Relaxed crystal structures

V3Pd2H3 (I4/mmm), relaxed in PBE:
{"group": "I4/mmm", "cell": {"a": 2.747, "c": 20.563}, "sites": [["V", "2a", 0, 0, 0], ["V", "4e", 0, 0, 0.1925], ["Pd", "4e", 0, 0, 0.3975], ["H", "2b", 0, 0, 0.5], ["H", "4d", 0, 0.5, 0.25]]}
